Relaxed structures: amorphous SiO2/HfO2 with an oxide layer of 75% Ti and 25% Pa

Each slab has the added oxide between SiO2 below and HfO2 above. Learned potentials melted, quenched and relaxed it. DFT then relaxed only its middle, for up to 12 steps.

A slab (Hf24O113Pa2Si24Ti6), relaxed in r2SCAN:
169
Lattice="10.5 0 0 0 10.5 0 0 0 29" pbc="T T F"
O 7.487 4.775 5.109
O 4.785 4.361 5.218
O 6.222 2.207 5.381
O 9.976 4.324 5.542
O 2.153 3.563 5.578
O 9.567 6.902 5.574
Si 6.265 3.812 5.667
O 1.538 8.068 5.794
O 0.274 1.742 5.868
Si 8.825 5.439 5.872
O 6.051 10.086 5.941
O 8.296 1.01 6.035
O 9.984 9.557 5.963
Si 0.625 3.317 6.112
Si 3.409 4.463 6.101
O 2.889 5.972 6.123
O 4.306 8.141 6.198
Si 10.488 8.053 6.312
Si 6.728 1.001 6.365
Si 9.77 0.587 6.455
Si 2.859 7.511 6.562
Si 5.507 8.925 6.944
O 6.395 3.799 7.287
O 8.242 5.737 7.358
O 6.797 7.999 7.382
O 3.838 4.085 7.635
O 0.604 3.731 7.666
O 6.477 1.127 7.993
O 0.049 7.833 7.964
O 9.853 0.628 8.062
O 2.609 7.785 8.146
Si 7.15 6.618 8.175
Si 5.287 4.387 8.297
O 4.895 9.647 8.262
O 5.663 5.964 8.363
Si 1.286 8.162 8.96
Si 5.832 0.139 9.115
Si 0.519 0.63 9.224
O 1.466 1.946 9.2
Si 0.763 3.435 9.241
O 1.354 9.754 9.223
O 7.705 7.085 9.621
O 7.007 9.732 9.746
O 5.349 3.706 9.755
O 1.629 4.633 9.928
O 9.882 3.346 10.084
O 4.934 0.805 10.285
O 1.273 7.278 10.3
Si 7.64 8.449 10.487
O 10.343 0.735 10.681
O 9.154 8.88 10.85
Si 1.441 5.832 11.003
Si 5.785 3.9 11.306
O 7.38 3.748 11.464
Si 9.5 10.241 11.642
O 5.287 5.364 11.763
O 0.083 5.619 11.885
O 6.872 8.203 11.873
Ti 4.553 1.043 12.046
O 2.707 5.812 12.002
O 8.346 0.772 12.072
Pa 9.174 2.843 12.069
O 5.137 2.754 12.288
O 4.37 7.769 12.44
Si 4.154 6.17 12.599
O 2.848 1.167 12.666
O 0.689 2.724 12.709
Si 5.701 8.583 12.909
O 10.481 9.828 12.861
O 5.367 10.169 12.927
Si 10.232 5.753 13.468
Si 1.868 2.075 13.615
O 9.064 4.633 13.705
O 9.661 7.157 14.005
O 8.626 2.241 14.206
O 4.418 5.784 14.166
O 2.779 3.232 14.327
O 1.078 5.409 14.309
O 6.158 7.965 14.347
Ti 0.085 10.167 14.599
O 1.11 1.175 14.764
Ti 4.238 3.927 15.245
O 6.147 4.448 15.316
Ti 6.006 6.429 15.321
O 1.068 8.858 15.468
O 9.098 9.62 15.47
Pa 8.315 3.551 15.662
Hf 9.375 7.675 15.874
O 10.485 3.593 16
Ti 1.269 4.818 16.007
O 7.796 6.321 16.005
O 4.46 2.476 16.304
O 3.267 4.93 16.401
O 3.23 10.285 16.386
O 7.167 2.074 16.557
O 0.301 6.352 16.583
Si 2.247 9.034 16.598
O 2.993 7.64 16.755
O 5.537 6.918 17.006
Hf 3.838 1.22 17.6
O 8.957 7.521 18.021
O 1.414 9.512 17.991
O 1.48 4.576 18.131
O 8.743 4.896 18.098
Hf 3.68 6.269 18.069
O 5.511 0.171 18.18
O 1.967 1.812 18.203
O 9.139 2.259 18.203
O 8.947 10.274 18.224
Hf 7.374 1.118 18.271
Hf 7.14 6.237 18.291
O 5.441 4.957 18.358
Hf 0.184 0.993 18.649
Hf 0.085 6.223 18.654
O 1.951 6.861 18.996
O 4.079 2.59 19.305
O 4.112 7.829 19.328
O 6.926 2.644 19.546
O 6.941 7.886 19.462
Hf 2.063 3.443 19.623
Hf 8.877 3.649 19.711
Hf 8.812 8.886 19.668
Hf 5.355 9.3 19.724
Ti 5.354 3.838 19.8
Hf 1.944 8.696 19.789
O 0.26 2.479 20.02
O 10.494 7.785 20.011
O 3.608 4.931 20.119
O 3.522 10.2 20.145
O 10.435 4.995 20.218
O 7.201 5.121 20.157
O 0.207 10.254 20.198
O 7.202 10.342 20.173
O 1.869 3.862 21.818
O 5.371 3.858 21.816
O 8.866 3.86 21.815
O 1.873 9.111 21.822
O 5.367 9.11 21.816
O 8.868 9.109 21.818
O 1.869 1.139 22.014
O 5.367 1.138 22.015
O 8.868 1.136 22.012
O 1.869 6.39 22.012
O 5.369 6.387 22.01
O 8.869 6.388 22.013
Hf 0.118 0.026 22.303
Hf 3.617 0.024 22.304
Hf 7.116 0.025 22.3
Hf 0.118 5.277 22.3
Hf 3.619 5.275 22.299
Hf 7.118 5.275 22.299
Hf 1.868 2.612 23.402
Hf 5.368 2.612 23.403
Hf 8.867 2.613 23.4
Hf 1.87 7.861 23.404
Hf 5.369 7.862 23.4
Hf 8.869 7.862 23.403
O 0.118 1.467 23.827
O 3.616 1.466 23.829
O 7.119 1.467 23.825
O 0.115 3.909 23.774
O 3.619 3.907 23.774
O 7.118 3.909 23.776
O 0.12 6.716 23.827
O 3.62 6.714 23.825
O 7.119 6.716 23.824
O 0.117 9.157 23.778
O 3.622 9.157 23.78
O 7.116 9.158 23.775

A slab (Hf24O113Pa2Si24Ti6), relaxed in r2SCAN:
169
Lattice="10.5 0 0 0 10.5 0 0 0 29" pbc="T T F"
O 8.751 1.072 5.246
O 0.899 1.515 5.363
O 9.747 3.645 5.454
O 7.981 8.925 5.524
O 6.188 0.344 5.724
O 9.071 6.394 5.73
O 3.649 1.097 5.778
Si 9.928 2.061 5.834
Si 7.746 10.481 5.963
O 7.373 4.471 6.102
Si 8.949 4.845 6.235
Si 2.13 1.106 6.361
Si 8.864 7.868 6.405
O 10.311 8.581 6.484
Si 5.07 1.144 6.576
O 5.533 2.681 6.742
O 1.906 10.106 6.938
Si 6.373 3.944 7.253
O 9.815 1.931 7.463
O 2.064 2.247 7.495
O 8.029 0.079 7.569
O 5.334 5.141 7.594
Si 0.784 9.171 7.621
O 9.45 4.824 7.792
O 8.181 7.773 7.89
O 4.922 0.519 8.076
O 1.421 7.861 8.307
Si 9.256 0.728 8.402
O 7.304 3.575 8.547
O 10.433 10.126 8.633
O 3.167 4.187 8.743
Si 4.35 5.271 8.862
O 3.718 6.763 8.942
Si 2.384 2.801 8.958
Si 8.479 4.557 9.081
Si 2.3 7.278 9.54
Si 8.198 7.457 9.464
O 7.78 5.916 9.579
Si 4.607 0.825 9.662
O 8.677 1.303 9.755
O 3.265 1.72 9.754
O 1.034 2.966 9.796
O 5.204 5.089 10.214
O 1.606 6.029 10.314
O 9.584 7.762 10.333
O 5.773 1.71 10.373
O 9.251 3.998 10.368
O 7.331 8.42 10.493
O 4.398 10.06 10.637
O 2.548 8.381 10.668
Si 0.092 3.386 11.008
Si 8.851 1.107 11.313
Si 8.675 8.54 11.487
Si 3.418 9.278 11.68
O 9.121 10.086 11.71
O 10.095 2.046 11.842
Si 4.976 5.024 11.811
Si 6.033 2.114 11.923
Si 1.853 5.573 11.869
O 3.367 5.002 12.044
O 7.636 1.784 12.138
O 0.803 4.335 12.078
O 5.757 3.668 12.227
O 2.349 10.204 12.48
O 5.633 6.249 12.646
O 4.265 8.458 12.8
O 1.558 6.802 12.853
O 8.594 7.781 12.886
O 5.176 1.247 12.98
Si 5.093 7.379 13.715
Si 1.803 10.313 14.021
O 0.399 0.627 14.129
O 7.878 0.054 14.211
Pa 9.194 1.817 14.388
O 3.867 3.386 14.542
O 6.315 8.156 14.51
Ti 4.363 1.712 14.564
Ti 8.318 7.173 14.618
O 7.345 2.845 14.727
Ti 1.319 7.035 14.671
O 1.624 8.855 14.694
O 2.901 0.695 14.819
O 1.734 5.109 14.777
O 4.177 6.587 14.811
O 10.071 6.598 14.966
O 7.467 5.688 15.095
O 9.978 3.559 15.242
Hf 3.542 4.932 15.841
Pa 7.036 10.011 15.923
O 5.435 1.104 16.004
Ti 7.02 4.11 15.957
Ti 0.573 4.653 16.21
O 8.439 8.235 16.185
O 8.787 1.049 16.316
O 5.332 3.871 16.549
O 1.845 6.652 16.566
O 2.068 3.752 16.772
O 7.786 3.617 17.544
O 6.355 8.972 17.632
O 10.164 5.65 17.678
O 3.97 5.778 17.818
O 3.479 0.715 17.922
O 0.026 3.196 17.934
Hf 5.189 1.973 18.022
O 7.056 6.288 18.015
Hf 8.934 7.261 18.015
O 3.532 8.37 18.029
O 0.183 0.704 18.099
O 7.052 0.921 18.072
O 0.24 8.255 18.052
Hf 8.937 1.938 18.248
Ti 1.926 7.437 18.268
Hf 1.809 2.137 18.363
Hf 5.274 7.319 18.399
O 3.614 3.055 18.468
O 8.637 8.828 19.287
O 5.747 3.455 19.41
Hf 7.196 4.721 19.44
Hf 10.48 4.627 19.487
Hf 3.592 4.699 19.52
Hf 0.07 9.821 19.494
Hf 3.535 9.941 19.49
Hf 6.948 9.999 19.532
O 1.903 6.123 19.667
O 8.82 3.493 19.808
O 1.717 3.61 19.81
O 1.84 8.823 19.765
O 5.253 0.816 19.874
O 8.943 6.142 19.894
O 5.32 8.731 19.878
O 8.822 0.76 19.954
O 1.884 0.851 19.994
O 5.309 6.026 19.99
O 0.093 4.962 21.61
O 3.585 4.954 21.607
O 7.086 4.955 21.605
O 0.085 10.211 21.605
O 3.587 10.206 21.602
O 7.091 10.205 21.603
O 0.088 2.239 21.796
O 3.588 2.232 21.799
O 7.09 2.232 21.799
O 0.09 7.487 21.799
O 3.588 7.481 21.801
O 7.09 7.481 21.799
Hf 1.836 1.121 22.085
Hf 5.338 1.119 22.086
Hf 8.84 1.119 22.088
Hf 1.838 6.369 22.093
Hf 5.338 6.368 22.09
Hf 8.84 6.37 22.089
Hf 0.089 3.705 23.191
Hf 3.587 3.703 23.19
Hf 7.089 3.703 23.188
Hf 0.089 8.957 23.189
Hf 3.589 8.955 23.187
Hf 7.09 8.954 23.188
O 1.836 2.555 23.614
O 5.339 2.555 23.613
O 8.84 2.556 23.616
O 1.839 4.998 23.57
O 5.337 4.996 23.563
O 8.836 4.997 23.56
O 1.839 7.809 23.617
O 5.339 7.806 23.613
O 8.84 7.806 23.616
O 1.837 10.249 23.557
O 5.338 10.247 23.559
O 8.837 10.248 23.563

A slab (Hf24O113Pa2Si24Ti6), relaxed in r2SCAN:
169
Lattice="10.5 0 0 0 10.5 0 0 0 30" pbc="T T F"
O 8.5 3.417 5.19
O 6.526 1.433 5.708
Si 7.221 2.867 6.109
O 3.839 0.305 6.278
O 5.876 3.805 6.322
Si 9.366 3.855 6.579
Si 5.399 0.698 6.674
O 9.153 5.465 6.731
O 0.466 3.497 6.799
O 6.089 9.77 6.942
O 1.533 9.385 7.129
Si 2.679 0.043 7.425
O 3.312 3.668 7.422
O 8.234 2.994 7.461
O 7.688 7.738 7.52
Si 4.943 3.433 7.633
O 1.906 1.447 7.657
Si 1.785 3.06 7.724
O 5.182 1.82 7.864
Si 8.811 6.591 7.852
O 10.291 7.312 8.044
Si 6.584 8.789 8.109
Si 1.046 8.331 8.308
O 5.242 8.067 8.732
O 5.672 4.279 8.812
O 2.461 7.602 8.751
O 3.459 9.999 8.771
O 8.081 5.749 9.05
O 1.367 3.552 9.22
O 7.314 9.8 9.158
Si 3.756 8.474 9.303
O 0.505 9.265 9.522
Si 6.928 4.829 9.721
O 9.262 0.515 10.326
O 1.281 1.156 10.459
O 7.786 3.686 10.478
Si 7.767 10.49 10.505
Si 0.242 10.425 10.617
Si 1.145 2.766 10.655
O 6.277 5.773 10.85
O 3.701 8.391 10.899
O 6.731 1.093 11.168
O 10.182 2.992 11.328
O 2.317 3.271 11.645
Si 8.793 3.712 11.743
O 7.532 9.453 11.764
O 3.962 5.356 11.908
O 9.254 5.184 12.245
Si 5.465 5.875 12.218
O 0.275 9.921 12.164
Si 6.492 0.059 12.438
Si 4.334 8.57 12.368
O 4.981 10.037 12.485
Si 2.723 4.542 12.568
O 1.408 5.478 12.64
O 5.431 7.427 12.656
O 10.214 7.477 12.71
O 7.919 3.107 12.994
Si 10.421 5.927 13.093
Si 10.255 8.941 13.344
O 6.197 5.085 13.439
O 3.232 8.461 13.531
O 6.921 0.533 13.898
O 3.281 4.069 14
Si 7.051 3.877 14.133
O 8.87 9.316 14.066
O 0.787 8.955 14.62
O 10.273 5.706 14.682
Si 8.098 10.48 14.885
Ti 2.538 9.261 14.977
O 9.1 1.247 15.12
O 5.88 3.151 15.062
O 2.946 0.45 15.293
O 8.044 4.255 15.365
Ti 4.181 4.312 15.571
O 3.61 5.992 16.016
O 7.372 9.901 16.205
O 0.062 3.228 16.278
Ti 9.886 4.849 16.271
O 3.249 3.164 16.535
O 2.591 8.302 16.579
Ti 10.107 1.421 16.656
O 8.638 7.312 16.67
O 10.07 10.029 16.712
O 5.245 7.912 16.846
Ti 3.186 1.409 16.901
Si 3.793 7.248 17.031
Pa 6.95 3.291 17.211
O 5.47 4.617 17.167
Pa 10.479 8.106 17.21
O 0.694 5.832 17.303
O 4.801 0.829 17.41
Hf 7.085 8.379 17.44
O 1.409 1.059 17.49
O 8.57 1.778 17.666
O 8.482 4.724 17.692
O 3.549 6.879 18.622
O 8.8 8.959 18.758
O 0.804 8.998 18.93
O 3.197 1.739 19.131
O 6.577 1.745 19.128
O 6.744 6.867 19.073
O 6.466 9.607 19.114
O 3.28 4.557 19.335
O 10.082 6.751 19.258
O 3.299 9.662 19.301
Hf 8.254 0.456 19.393
O 10.261 4.163 19.418
O 6.574 4.367 19.365
Hf 1.339 5.485 19.384
Hf 1.589 0.394 19.491
Hf 4.875 0.478 19.464
O 10.168 1.034 19.548
Ti 4.939 5.571 19.583
Hf 8.426 5.568 19.618
Hf 10.117 8.324 20.609
O 1.588 7.017 20.686
Hf 6.702 8.243 20.734
Hf 3.174 8.259 20.721
Hf 10.203 2.775 20.836
Hf 6.624 2.968 20.845
Hf 3.176 3.062 20.765
O 4.891 6.997 20.799
O 1.523 1.829 21.006
O 8.322 1.836 20.953
O 4.893 1.852 21.029
O 8.4 7.105 21.04
O 8.406 9.668 21.148
O 1.48 4.347 21.205
O 8.388 4.341 21.23
O 4.931 4.428 21.195
O 1.42 9.583 21.231
O 4.998 9.571 21.209
O 3.183 3.217 22.872
O 6.679 3.221 22.875
O 10.185 3.225 22.87
O 3.184 8.469 22.863
O 6.684 8.472 22.867
O 10.183 8.474 22.871
O 3.185 0.495 23.065
O 6.686 0.5 23.06
O 10.185 0.501 23.057
O 3.183 5.743 23.059
O 6.685 5.747 23.062
O 10.182 5.751 23.068
Hf 1.434 9.883 23.349
Hf 4.935 9.882 23.349
Hf 8.435 9.883 23.35
Hf 1.431 4.632 23.354
Hf 4.934 4.628 23.353
Hf 8.434 4.635 23.355
Hf 3.185 7.216 24.447
Hf 3.184 1.966 24.456
Hf 6.685 1.966 24.455
Hf 10.185 1.968 24.452
Hf 6.685 7.219 24.45
Hf 10.184 7.221 24.456
O 1.43 3.26 24.828
O 4.93 3.261 24.832
O 8.436 3.26 24.826
O 1.436 8.511 24.822
O 4.933 8.511 24.821
O 8.434 8.513 24.823
O 1.433 0.817 24.878
O 4.937 0.819 24.877
O 8.435 0.818 24.878
O 1.436 6.07 24.879
O 4.934 6.07 24.873
O 8.432 6.071 24.884

A slab (Hf24O113Pa2Si24Ti6), relaxed in r2SCAN:
169
Lattice="10.5 0 0 0 10.5 0 0 0 29" pbc="T T F"
O 1.021 2.878 5.282
O 8.848 3.365 5.262
O 9.662 0.844 5.412
O 3.728 3.622 5.447
O 8.934 8.699 5.409
O 1.872 5.429 5.469
O 8.555 5.945 5.491
O 6.349 4.383 5.744
O 5.6 1.878 5.75
Si 10.038 2.383 5.802
Si 2.183 3.877 5.877
Si 7.954 4.515 6.008
O 3.03 7.819 6.096
Si 8.817 10.15 6.144
Si 5.149 3.364 6.196
Si 9.135 7.288 6.211
O 4.617 9.996 6.264
O 7.244 10.468 6.261
Si 1.817 6.752 6.424
O 0.26 7.228 6.388
Si 5.798 0.552 6.641
Si 4.233 8.568 6.931
O 5.679 7.827 7.126
O 10.024 2.492 7.43
O 2.139 3.711 7.498
O 8.171 4.303 7.623
O 8.223 7.359 7.57
O 9.385 9.998 7.645
O 4.959 3.397 7.823
O 2.187 6.271 7.935
O 5.723 0.973 8.223
Si 6.803 7.678 8.295
Si 9.48 3.697 8.371
O 3.749 8.803 8.445
O 1.15 9.013 8.443
O 0.044 4.913 8.474
Si 1.66 4.864 8.53
Si 4.953 2.212 8.923
Si 10.202 9.527 8.927
O 6.513 6.285 9.101
O 3.413 1.833 9.272
Si 2.45 8.834 9.397
O 6.974 8.892 9.374
O 9.443 8.39 9.845
O 10.287 0.319 9.855
O 9.161 3.378 9.952
O 2.414 4.923 9.98
O 5.661 2.528 10.343
O 2.118 7.569 10.343
O 2.602 10.092 10.389
O 4.495 6.819 10.486
Si 2.817 1.169 10.617
Si 6.045 6.379 10.645
Si 8.015 8.548 10.634
Si 2.988 6.27 10.752
O 1.407 1.836 11.049
Si 0.154 0.828 11.32
O 7.212 7.301 11.328
Si 9.177 3.221 11.574
O 5.936 5.13 11.616
O 3.838 1.329 11.85
Si 5.347 1.902 11.831
O 9.341 1.624 11.85
O 8.322 9.483 11.906
O 6.391 0.734 12.16
O 2.877 5.996 12.323
O 7.883 3.705 12.373
O 10.399 3.908 12.407
O 0.576 10.235 12.414
Si 6.46 4.285 12.87
O 5.427 3.05 12.961
Pa 7.682 0.004 13.658
Si 0.447 3.769 13.926
O 3.039 8.817 13.86
Ti 1.461 9.695 13.91
O 1.239 2.428 14.339
O 6.509 5.078 14.278
O 1.05 5.242 14.284
Pa 2.845 6.688 14.296
O 0.539 8.247 14.419
O 9.207 1.36 14.496
O 6.393 9.026 14.586
O 6.497 1.249 14.799
O 3.782 4.992 14.865
O 9.923 3.748 15.277
O 0.924 0.03 15.469
Ti 10.44 1.688 15.641
O 4.657 7.13 15.738
Ti 5.431 5.131 15.781
O 8.82 9.777 15.886
Ti 5.374 8.814 16.025
O 9.439 7.064 16.125
Ti 10.304 8.802 16.131
Ti 5.466 1.579 16.226
O 5.256 3.364 16.19
Hf 0.143 5.461 16.184
O 4.394 10.431 16.182
O 1.841 6.752 16.251
O 6.547 5.657 17.288
O 6.669 8.715 17.435
O 6.743 1.317 17.494
O 9.646 1.359 17.476
O 1.299 8.997 17.505
O 1.363 4.695 17.632
O 1.718 1.709 17.657
O 4.001 5.129 17.831
O 9.343 5.178 17.783
O 4.199 1.72 17.942
O 3.99 8.589 17.875
Hf 8.17 6.813 17.975
Hf 2.919 6.861 18.002
O 9.293 8.628 18.021
Hf 8.196 10.419 17.958
Hf 2.908 10.467 18.057
Hf 2.869 3.35 18.254
Hf 0.256 1.66 19.269
O 6.64 3.464 19.323
Hf 5.598 5.145 19.252
O 1.407 6.893 19.267
Hf 5.532 8.649 19.345
Hf 0.322 8.684 19.348
Hf 5.708 1.737 19.372
Hf 0.122 4.959 19.363
O 6.737 6.938 19.473
O 6.759 10.343 19.497
O 1.499 10.416 19.558
O 1.527 3.323 19.701
O 4.175 10.354 19.721
O 9.426 10.484 19.704
O 9.521 3.301 19.782
O 4.186 3.423 19.813
O 9.412 6.795 19.754
O 4.188 6.883 19.761
O 0.088 1.629 21.423
O 5.341 1.631 21.442
O 0.089 5.123 21.427
O 5.339 5.13 21.442
O 0.089 8.629 21.424
O 5.341 8.625 21.441
O 2.813 1.627 21.629
O 8.06 1.625 21.626
O 2.814 5.124 21.632
O 8.059 5.126 21.62
O 2.815 8.629 21.631
O 8.06 8.624 21.617
Hf 3.931 3.375 21.928
Hf 9.177 3.376 21.904
Hf 3.932 6.877 21.925
Hf 9.179 6.875 21.904
Hf 3.929 10.378 21.924
Hf 9.177 10.375 21.903
Hf 1.336 1.625 23.012
Hf 6.596 1.624 23.024
Hf 1.34 5.123 23.014
Hf 6.596 5.125 23.021
Hf 1.34 8.626 23.012
Hf 6.598 8.623 23.019
O 0.046 3.375 23.379
O 2.488 3.373 23.449
O 5.302 3.379 23.401
O 7.744 3.376 23.437
O 0.047 6.876 23.379
O 2.487 6.875 23.441
O 5.3 6.877 23.401
O 7.745 6.875 23.435
O 0.044 10.381 23.378
O 2.486 10.376 23.445
O 5.3 10.378 23.396
O 7.744 10.37 23.438

A slab (Hf24O113Pa2Si24Ti6), relaxed in r2SCAN:
169
Lattice="10.5 0 0 0 10.5 0 0 0 29" pbc="T T F"
O 0.058 4.29 5.092
O 0.013 8.662 5.084
O 9.067 2.102 5.2
O 8.322 10.027 5.162
O 1.52 6.485 5.334
O 8.272 7.332 5.357
O 2.578 8.879 5.423
O 6.614 1.457 5.481
O 2.605 4.09 5.457
O 8.034 4.657 5.554
Si 9.034 8.709 5.733
Si 8.101 0.973 5.836
Si 9.26 3.594 5.761
Si 1.323 4.971 5.831
Si 1.286 8.006 5.812
O 4.821 10.1 5.847
O 4.25 2.17 5.941
O 4.728 7.453 5.978
Si 5.319 1.043 6.337
O 4.949 4.838 6.279
Si 3.943 8.838 6.274
Si 3.852 3.66 6.369
Si 8.076 6.075 6.361
Si 5.199 6.271 6.984
O 6.773 6.34 7.245
O 9.481 3.463 7.378
O 9.29 6.03 7.442
O 1.049 8.034 7.424
O 9.126 8.83 7.358
O 8.233 0.871 7.459
O 1.112 4.947 7.459
O 5.707 0.946 7.927
O 3.523 3.583 7.929
O 3.565 8.89 7.853
Si 10.117 4.784 8.082
O 4.507 6.543 8.431
Si 10.39 8.672 8.36
Si 7.152 0.854 8.678
O 1.491 1.993 8.706
O 0.374 10.131 8.864
Si 4.176 7.976 9.02
Si 2.718 3.001 9.182
O 5.587 8.637 9.269
O 7.635 9.916 9.39
O 10.359 7.744 9.642
Si 0.641 0.981 9.674
O 9.815 5.179 9.688
O 7.867 7.169 9.685
O 7.255 1.798 9.983
Si 7.001 8.536 9.964
O 3.688 2.07 10.127
O 2.214 4.272 10.069
O 9.771 1.582 10.237
Si 9.315 6.681 10.242
O 3.333 7.773 10.365
O 1.574 0.783 10.998
Si 8.422 1.506 11.129
Si 3.148 1.084 11.29
O 3.838 10.129 11.327
O 6.77 8.478 11.552
Si 1.947 4.511 11.658
Si 3.172 8.69 11.67
O 9.375 7.151 11.857
O 1.558 8.672 11.965
O 8.373 0.199 12.102
O 8.371 2.822 12.075
O 0.961 3.315 12.112
O 1.313 5.946 12.078
O 3.344 4.423 12.49
O 5.82 3.213 12.669
O 3.227 1.774 12.758
Hf 8.163 8.794 12.845
Ti 0.691 7.437 12.901
O 3.864 8.142 13.027
Si 7.362 3.512 13.104
O 7.664 5.08 13.311
Ti 1.222 2.099 13.462
Ti 4.286 3.333 13.58
O 0.887 0.393 13.818
O 9.925 8.49 13.861
O 7.469 7.828 14.416
O 10.29 2.933 14.521
Si 3.376 8.481 14.545
O 7.51 2.887 14.614
O 1.756 8.128 14.587
O 2.309 2.708 14.832
O 4.966 4.696 14.853
Hf 8.177 6.063 14.913
O 2.378 5.302 15.022
O 10.14 5.741 15.003
O 3.569 10.016 14.959
O 4.879 2.214 15.214
Hf 0.298 9.644 15.262
O 9.14 0.293 15.463
Ti 8.956 2.045 15.596
O 4.185 7.53 15.585
Hf 3.332 1.21 15.974
Pa 0.923 4.308 15.999
Ti 3.893 5.802 15.986
Hf 6.073 3.576 16.309
O 1.374 0.447 16.506
O 7.525 5.096 16.533
O 7.671 2.285 16.934
O 10.271 2.713 16.947
O 0.256 8.728 17.249
O 2.705 2.749 17.35
O 4.872 5.05 17.388
O 2.498 5.901 17.488
O 3.597 0.21 17.825
O 10.25 5.573 17.801
O 5.416 2.465 17.91
Ti 1.469 10.155 18.139
Hf 1.023 7.081 18.372
O 8.004 7.426 18.456
O 7.627 10.412 18.477
O 2.399 8.662 18.586
Hf 7.109 1.76 18.801
Hf 0.064 2.285 18.908
Hf 3.665 2.167 18.957
Pa 8.433 5.495 19.049
O 10.307 0.055 19.112
O 8.802 3.244 19.076
O 4.784 7.49 19.128
Hf 3.834 5.723 19.185
Hf 8.81 9.069 19.269
Hf 4.207 9.33 19.403
O 1.883 1.115 19.527
O 1.192 3.716 19.528
O 5.315 0.63 19.727
O 6.67 4.466 19.747
O 4.047 3.821 19.882
O 10.249 7.62 19.854
O 2.059 6.466 20.049
O 7.702 1.634 20.78
O 10.332 2.059 21.008
O 2.882 9.712 20.952
O 9.963 5.296 21.053
O 7.812 6.472 21.153
O 7.984 9.302 21.208
O 4.395 5.686 21.269
O 5.3 9.06 21.35
Hf 1.188 0.509 21.55
Hf 0.903 3.855 21.515
Hf 5.887 4.167 21.535
Hf 6.329 0.406 21.617
O 5.192 2.245 21.69
Hf 0.795 7.116 21.772
O 0.337 9.085 21.886
O 2.216 2.405 22.041
Hf 6.466 7.589 22.297
Hf 8.886 2.091 22.46
O 1.831 5.311 22.521
O 7.52 3.586 22.582
Hf 8.675 5.398 22.677
Hf 3.675 9.226 22.753
Hf 9.059 9.369 22.919
O 6.397 5.662 22.984
O 2.378 7.639 22.979
O 7.709 0.547 23.126
O 10.207 0.641 23.071
Hf 3.802 1.996 23.123
O 9.983 3.779 23.103
Hf 3.685 5.899 23.084
O 4.993 0.306 23.243
O 9.758 7.058 23.163
O 2.48 0.288 23.283
O 4.763 7.612 23.517
O 4.132 3.946 23.598
O 7.525 8.347 23.69
